Relaxed structures: CaCuO2

In CaCuO2, one O atom in 16 was replaced by N, F or P. All runs used one cell of 32 atoms, in which the atoms and the lattice relaxed.

N substituting for O in CaCuO2 (P4/mmm), 1 in 16, relaxed in r2SCAN+D3(BJ):
{"group": "Immm", "cell": {"a": 7.606, "b": 7.652, "c": 12.626}, "sites": [["Ca", "8l", 0, 0.2482, 0.3755], ["Ca", "8l", 0, 0.2501, 0.1258], ["Cu", "4e", 0.2495, 0.5, 0.5], ["Cu", "4f", 0.2447, 0.5, 0], ["Cu", "8m", 0.2495, 0.5, 0.2506], ["N", "2d", 0, 0.5, 0], ["O", "2a", 0, 0, 0], ["O", "2b", 0, 0.5, 0.5], ["O", "2c", 0, 0, 0.5], ["O", "4i", 0, 0, 0.2507], ["O", "4j", 0, 0.5, 0.2552], ["O", "8k", 0.25, 0.25, 0.25], ["O", "8n", 0.2485, 0.2511, 0.5]]}

N substituting for O in CaCuO2 (P4/mmm), 1 in 16, relaxed in HSE06:
{"group": "Immm", "cell": {"a": 7.665, "b": 7.668, "c": 12.782}, "sites": [["Ca", "8l", 0, 0.2479, 0.3753], ["Ca", "8l", 0, 0.2525, 0.1248], ["Cu", "4e", 0.2495, 0.5, 0.5], ["Cu", "4f", 0.2456, 0.5, 0], ["Cu", "8m", 0.2498, 0.5, 0.2509], ["N", "2d", 0, 0.5, 0], ["O", "2a", 0, 0, 0], ["O", "2b", 0, 0.5, 0.5], ["O", "2c", 0, 0, 0.5], ["O", "4i", 0, 0, 0.2512], ["O", "4j", 0, 0.5, 0.2559], ["O", "8k", 0.25, 0.25, 0.25], ["O", "8n", 0.2473, 0.2505, 0.5]]}

F substituting for O in CaCuO2 (P4/mmm), 1 in 16, relaxed in r2SCAN+D3(BJ):
{"group": "Immm", "cell": {"a": 7.652, "b": 7.719, "c": 12.514}, "sites": [["Ca", "8m", 0.2406, 0.5, 0.128], ["Ca", "8m", 0.2467, 0, 0.1255], ["Cu", "4g", 0, 0.2512, 0], ["Cu", "4h", 0, 0.2595, 0.5], ["Cu", "8l", 0, 0.2493, 0.2536], ["F", "2c", 0, 0, 0.5], ["O", "2a", 0, 0, 0], ["O", "2b", 0, 0.5, 0.5], ["O", "2d", 0, 0.5, 0], ["O", "4i", 0, 0, 0.2569], ["O", "4j", 0, 0.5, 0.251], ["O", "8k", 0.25, 0.25, 0.25], ["O", "8n", 0.2481, 0.2453, 0.5]]}

F substituting for O in CaCuO2 (P4/mmm), 1 in 16, relaxed in HSE06:
{"group": "Immm", "cell": {"a": 7.696, "b": 7.77, "c": 12.675}, "sites": [["Ca", "8m", 0.2405, 0.5, 0.1286], ["Ca", "8m", 0.2466, 0, 0.1253], ["Cu", "4g", 0, 0.2517, 0], ["Cu", "4h", 0, 0.2596, 0.5], ["Cu", "8l", 0, 0.2493, 0.2533], ["F", "2c", 0, 0, 0.5], ["O", "2a", 0, 0, 0], ["O", "2b", 0, 0.5, 0.5], ["O", "2d", 0, 0.5, 0], ["O", "4i", 0, 0, 0.2569], ["O", "4j", 0, 0.5, 0.2505], ["O", "8k", 0.25, 0.25, 0.25], ["O", "8n", 0.2487, 0.246, 0.5]]}

P substituting for O in CaCuO2 (P4/mmm), 1 in 16, relaxed in r2SCAN:
{"group": "Immm", "cell": {"a": 7.766, "b": 7.784, "c": 12.974}, "sites": [["Ca", "8l", 0, 0.2268, 0.1356], ["Ca", "8l", 0, 0.2549, 0.3759], ["Cu", "4e", 0.2485, 0.5, 0.5], ["Cu", "4f", 0.2346, 0, 0.5], ["Cu", "8m", 0.246, 0.5, 0.2461], ["O", "2a", 0, 0, 0], ["O", "2b", 0, 0.5, 0.5], ["O", "2c", 0, 0, 0.5], ["O", "4i", 0, 0, 0.2562], ["O", "4j", 0, 0.5, 0.262], ["O", "8k", 0.25, 0.25, 0.25], ["O", "8n", 0.2486, 0.2456, 0], ["P", "2d", 0, 0.5, 0]]}

P substituting for O in CaCuO2 (P4/mmm), 1 in 16, relaxed in PBEsol:
{"group": "Immm", "cell": {"a": 7.731, "b": 7.75, "c": 12.905}, "sites": [["Ca", "8l", 0, 0.2258, 0.1355], ["Ca", "8l", 0, 0.2558, 0.3754], ["Cu", "4e", 0.2493, 0.5, 0.5], ["Cu", "4f", 0.2341, 0, 0.5], ["Cu", "8m", 0.2461, 0.5, 0.2452], ["O", "2a", 0, 0, 0], ["O", "2b", 0, 0.5, 0.5], ["O", "2c", 0, 0, 0.5], ["O", "4i", 0, 0, 0.2564], ["O", "4j", 0, 0.5, 0.262], ["O", "8k", 0.25, 0.25, 0.25], ["O", "8n", 0.2438, 0.2467, 0], ["P", "2d", 0, 0.5, 0]]}

P substituting for O in CaCuO2 (P4/mmm), 1 in 16, relaxed in r2SCAN+D3(BJ):
{"group": "Immm", "cell": {"a": 7.74, "b": 7.757, "c": 12.856}, "sites": [["Ca", "8l", 0, 0.2453, 0.3759], ["Ca", "8l", 0, 0.2733, 0.1354], ["Cu", "4e", 0.2347, 0.5, 0.5], ["Cu", "4f", 0.2484, 0, 0.5], ["Cu", "8m", 0.246, 0, 0.2457], ["O", "2b", 0, 0.5, 0.5], ["O", "2c", 0, 0, 0.5], ["O", "2d", 0, 0.5, 0], ["O", "4i", 0, 0, 0.2619], ["O", "4j", 0, 0.5, 0.2568], ["O", "8k", 0.25, 0.25, 0.25], ["O", "8n", 0.2485, 0.2543, 0], ["P", "2a", 0, 0, 0]]}

P substituting for O in CaCuO2 (P4/mmm), 1 in 16, relaxed in HSE06:
{"group": "Immm", "cell": {"a": 7.786, "b": 7.8, "c": 13.046}, "sites": [["Ca", "8l", 0, 0.2457, 0.3751], ["Ca", "8l", 0, 0.2747, 0.1365], ["Cu", "4e", 0.2345, 0.5, 0.5], ["Cu", "4f", 0.2489, 0.5, 0], ["Cu", "8m", 0.2456, 0, 0.2468], ["O", "2b", 0, 0.5, 0.5], ["O", "2c", 0, 0, 0.5], ["O", "2d", 0, 0.5, 0], ["O", "4i", 0, 0, 0.2627], ["O", "4j", 0, 0.5, 0.2564], ["O", "8k", 0.25, 0.25, 0.25], ["O", "8n", 0.233, 0.2497, 0], ["P", "2a", 0, 0, 0]]}
